Relaxed structures: P2/c YTaO4(001) on I4/mmm Ba2ZrO4(110)

3 cells of YTaO4(001) on 2 of Ba2ZrO4(110), with [110] along [1-1-1]; the film is strained by −0.3% and −4.3% in the plane and +2.0% along its normal. The learned potential PET-MAD placed the film on the substrate, for up to three pairs of terminations. DFT then relaxed up to 6 Å on each side of the interface, with the rest of the substrate held and the rest of the film rigid, and the same atoms of each slab alone.

The interface (28 Ba, 140 O, 21 Ta, 21 Y and 14 Zr atoms), relaxed in r2SCAN+rVV10:
224
Lattice="2.9569 6.7154 0 -8.8706 6.7154 0 0 0 53.76" pbc="T T F"
O -4.885 6.72 7.259
O 1.029 6.72 7.259
O 0.184 2.02 8.292
Ba -6.04 4.666 8.335
O -2.772 4.699 8.281
Ba -0.126 4.666 8.335
Zr -3.233 6.717 8.301
Zr 2.681 6.717 8.301
O -2.773 8.736 8.292
Ba -6.041 8.771 8.339
Ba -0.127 8.771 8.339
O -5.729 11.415 8.281
O -7.26 6.716 9.681
O -1.346 6.716 9.681
O -4.276 6.713 9.977
O 1.638 6.713 9.977
O -5.917 4.588 11.245
O -0.003 4.588 11.245
O -5.91 8.842 11.245
O 0.004 8.842 11.245
Ba 0.011 1.976 11.297
Ba -2.942 4.741 11.299
Zr -5.942 6.715 11.253
Zr -0.029 6.715 11.253
Ba -2.946 8.691 11.297
Ba -5.899 11.457 11.299
O -7.392 6.715 12.762
O -4.435 6.715 12.762
O -1.478 6.715 12.762
O 1.478 6.715 12.762
Zr 0 0 14.24
O 0 2.119 14.24
O -2.957 4.597 14.24
Ba -5.914 4.733 14.24
Ba 0 4.733 14.24
Zr -2.957 6.715 14.24
Ba -5.914 8.698 14.24
Ba 0 8.698 14.24
O -2.957 8.834 14.24
O -5.914 11.312 14.24
O -7.392 6.715 15.719
O -4.435 6.715 15.719
O -1.478 6.715 15.719
O 1.478 6.715 15.719
Ba 0 1.982 17.197
O -5.914 4.597 17.197
O 0 4.597 17.197
Ba -2.957 4.733 17.197
Zr -5.914 6.715 17.197
Zr 0 6.715 17.197
Ba -2.957 8.698 17.197
O -5.914 8.834 17.197
O 0 8.834 17.197
Ba -5.914 11.448 17.197
O -7.392 6.715 18.675
O -4.435 6.715 18.675
O -1.478 6.715 18.675
O 1.478 6.715 18.675
Zr 0 0 20.154
O 0 2.119 20.154
O -2.957 4.597 20.154
Ba -5.914 4.733 20.154
Ba 0 4.733 20.154
Zr -2.957 6.715 20.154
Ba -5.914 8.698 20.154
Ba 0 8.698 20.154
O -2.957 8.834 20.154
O -5.914 11.312 20.154
O -7.392 6.715 21.632
O -4.435 6.715 21.632
O -1.478 6.715 21.632
O 1.478 6.715 21.632
O -5.836 4.6 23.024
O -0.013 4.579 23.014
Ba -2.982 4.728 23.025
Ba -2.961 8.725 23.024
Ba 0.032 1.95 23.089
Zr -5.92 6.697 23.148
Zr 0.023 6.679 23.108
O -0.064 8.808 23.104
Ba -5.896 11.448 23.093
O -5.914 8.811 23.163
O 1.536 6.705 24.495
O -1.388 6.466 24.733
O -7.292 6.635 24.672
O -4.458 6.715 24.695
O -2.695 8.799 25.59
O 0.192 2.013 25.773
O -5.922 11.309 25.762
Ba 0.098 8.871 25.93
Ba 0.171 4.63 26.023
Zr -2.892 6.822 26.002
Ba -6.013 8.747 26.007
Ba -6 4.604 26.074
Zr 2.89 6.684 26.095
O -3.264 4.778 26.44
O 1.275 6.937 27.295
O -7.752 6.442 27.902
O -2.472 6.999 28.022
O -3.794 9.473 28.109
O -1.202 3.96 28.202
O -5.141 6.107 28.202
O 1.499 3.833 28.297
O -0.606 8.957 28.406
Y -3.244 4.888 28.746
Ta -2.356 8.728 29.153
Y 1.296 7.842 29.276
Ta -6.546 6.477 29.352
Y -5.463 10.144 29.353
Ta 0.117 4.236 29.477
O -6.57 8.264 29.856
O -4.813 3.718 29.954
O 0.249 6.041 29.959
O -4.397 11.786 30.441
O -0.415 2.749 30.555
O -1.936 4.722 30.724
O -2.431 7.487 30.659
O -0.033 0.264 30.763
O -4.071 9.22 30.792
O -5.03 6.274 30.948
O -6.963 10.77 30.983
O 0.14 8.452 31.109
Y -0.898 6.52 31.923
Ta -4.144 7.642 31.898
Y -2.832 10.901 31.909
Ta -6.137 12.233 31.933
Ta -2.152 3.253 31.951
Y -7.745 8.677 31.963
O -3.738 3.762 32.758
O 1.169 5.988 32.776
O -5.708 8.227 32.763
O -4.93 11.282 33.144
O -0.961 2.335 33.213
O -2.98 6.771 33.187
O -1.318 4.737 33.373
O -8.238 6.955 33.371
O -3.294 9.181 33.374
O 1.432 3.312 33.769
O -5.468 5.551 33.769
O -0.54 7.79 33.769
Ta -0.123 3.833 34.619
Y -3.392 5.045 34.612
Ta -7.022 6.072 34.619
Y 1.536 7.284 34.612
Ta -2.094 8.31 34.619
Y -5.363 9.522 34.612
O 0.542 5.368 35.44
O -6.358 7.606 35.44
O -1.43 9.845 35.44
O -0.266 2.336 35.878
O -2.237 6.813 35.878
O -4.209 11.29 35.878
O -1.793 4.197 36.027
O -3.765 8.674 36.027
O -5.736 13.151 36.027
O -4.572 5.641 36.463
O 0.356 7.879 36.463
O -6.543 10.118 36.463
Ta -1.937 2.698 37.283
Y -0.637 5.965 37.293
Ta -3.908 7.175 37.283
Y -7.536 8.203 37.293
Y -2.608 10.441 37.293
Ta -5.879 11.652 37.283
O -3.489 3.221 38.134
O 1.439 5.46 38.134
O -5.46 7.698 38.134
O -0.764 1.807 38.57
O -2.735 6.284 38.57
O -4.707 10.761 38.57
O -1.062 4.198 38.697
O -7.961 6.437 38.697
O -3.033 8.675 38.697
O -5.236 5.024 39.132
O -0.307 7.262 39.132
O -7.207 9.501 39.132
Ta 0.109 3.306 39.982
Y -3.16 4.518 39.975
Ta -6.79 5.545 39.982
Y 1.768 6.757 39.975
Ta -1.862 7.783 39.982
Y -5.131 8.995 39.975
O 0.774 4.841 40.803
O -6.126 7.079 40.803
O -1.198 9.318 40.803
O -0.077 1.787 41.174
O -2.048 6.264 41.174
O -4.019 10.741 41.174
O -1.557 3.69 41.453
O -3.528 8.167 41.453
O -5.5 12.644 41.453
O -4.42 5.119 41.804
O 0.508 7.358 41.804
O -6.391 9.596 41.804
Ta -1.774 2.149 42.635
Ta -3.745 6.626 42.635
Ta -5.717 11.103 42.635
Y -0.443 5.455 42.672
Y -7.342 7.693 42.672
Y -2.414 9.932 42.672
O -3.303 2.695 43.556
O 1.625 4.933 43.556
O -5.274 7.172 43.556
O -0.496 1.322 43.746
O -2.467 5.799 43.746
O -4.438 10.276 43.746
O -0.942 3.771 44.278
O -7.842 6.01 44.278
O -2.914 8.248 44.278
O -4.945 4.517 44.568
O -0.017 6.755 44.568
O -6.916 8.994 44.568
Y -2.948 4.158 45.342
Y 1.98 6.396 45.342
Y -4.919 8.635 45.342
Ta 0.435 3.008 45.389
Ta -6.465 5.247 45.389
Ta -1.537 7.485 45.389
O 1.106 4.457 46.302
O -5.793 6.695 46.302
O -0.865 8.934 46.302
O -0.342 1.679 46.403
O -2.313 6.157 46.403
O -4.285 10.633 46.403

The strained slab of P2/c YTaO4(001) alone (84 O, 21 Ta and 21 Y atoms), relaxed in r2SCAN+rVV10:
126
Lattice="2.9569 6.7154 0 -8.8706 6.7154 0 0 0 32" pbc="T T F"
O -1.539 4.493 6.907
O -8.438 6.732 6.907
O -3.51 8.97 6.907
O 1.442 3.718 7.021
O -5.457 5.957 7.021
O -0.529 8.195 7.021
Y -3.439 5.352 7.942
Y 1.49 7.591 7.942
Y -5.41 9.829 7.942
Ta -0.062 4.205 7.959
Ta -6.961 6.443 7.959
Ta -2.033 8.682 7.959
O -4.474 3.611 8.721
O 0.454 5.85 8.722
O -6.446 8.088 8.721
O -0.415 2.628 9.039
O -2.386 7.105 9.039
O -4.358 11.582 9.039
O -1.849 4.621 9.542
O -8.748 6.859 9.542
O -3.82 9.098 9.542
O -4.761 6.063 9.741
O 0.167 8.302 9.741
O -6.733 10.54 9.741
Ta -2.112 3.09 10.636
Y -0.786 6.371 10.625
Ta -4.083 7.567 10.636
Y -7.686 8.61 10.625
Y -2.758 10.848 10.625
Ta -6.054 12.044 10.636
O -3.668 3.613 11.483
O 1.26 5.851 11.483
O -5.639 8.09 11.483
O -0.867 2.223 11.849
O -2.838 6.7 11.849
O -4.809 11.177 11.849
O -1.248 4.616 12.111
O -8.148 6.854 12.111
O -3.219 9.093 12.111
O -5.367 5.461 12.476
O -0.439 7.7 12.476
O -7.338 9.938 12.476
Ta -0.022 3.744 13.325
Y -3.292 4.955 13.319
Ta -6.922 5.982 13.325
Y 1.637 7.194 13.319
Ta -1.994 8.22 13.325
Y -5.263 9.432 13.319
O 0.642 5.278 14.146
O -6.257 7.516 14.146
O -1.329 9.755 14.146
O -0.166 2.246 14.585
O -2.137 6.723 14.585
O -4.108 11.2 14.585
O -1.693 4.107 14.733
O -3.664 8.585 14.733
O -5.635 13.061 14.733
O -4.471 5.551 15.17
O 0.457 7.789 15.17
O -6.443 10.028 15.17
Ta -1.836 2.608 15.99
Y -0.536 5.875 15.999
Ta -3.807 7.085 15.99
Y -7.436 8.113 15.999
Y -2.507 10.351 15.999
Ta -5.778 11.562 15.99
O -3.389 3.131 16.841
O 1.539 5.37 16.841
O -5.36 7.608 16.841
O -0.664 1.717 17.277
O -2.635 6.194 17.277
O -4.606 10.671 17.277
O -0.961 4.109 17.404
O -7.861 6.347 17.404
O -2.933 8.585 17.404
O -5.135 4.934 17.839
O -0.207 7.172 17.839
O -7.106 9.411 17.839
Ta 0.21 3.216 18.689
Y -3.059 4.428 18.682
Ta -6.689 5.455 18.689
Y 1.869 6.667 18.682
Ta -1.761 7.693 18.689
Y -5.031 8.905 18.682
O 0.874 4.751 19.509
O -6.025 6.989 19.509
O -1.097 9.228 19.509
O 0.024 1.697 19.881
O -1.947 6.174 19.881
O -3.919 10.651 19.881
O -1.456 3.6 20.16
O -3.428 8.077 20.16
O -5.399 12.554 20.16
O -4.319 5.029 20.511
O 0.609 7.268 20.511
O -6.29 9.506 20.511
Ta -1.674 2.059 21.342
Ta -3.645 6.537 21.342
Ta -5.616 11.013 21.342
Y -0.342 5.365 21.379
Y -7.242 7.603 21.379
Y -2.314 9.842 21.379
O -3.202 2.605 22.262
O 1.726 4.843 22.262
O -5.174 7.082 22.262
O -0.395 1.232 22.453
O -2.366 5.709 22.453
O -4.337 10.186 22.453
O -0.842 3.681 22.985
O -7.741 5.92 22.985
O -2.813 8.158 22.985
O -4.845 4.427 23.274
O 0.083 6.665 23.274
O -6.816 8.904 23.274
Y -2.848 4.068 24.049
Y 2.081 6.306 24.049
Y -4.819 8.545 24.049
Ta 0.535 2.919 24.096
Ta -6.364 5.157 24.096
Ta -1.436 7.395 24.096
O 1.207 4.367 25.008
O -5.692 6.605 25.008
O -0.764 8.844 25.008
O -0.242 1.59 25.11
O -2.213 6.067 25.11
O -4.184 10.543 25.11
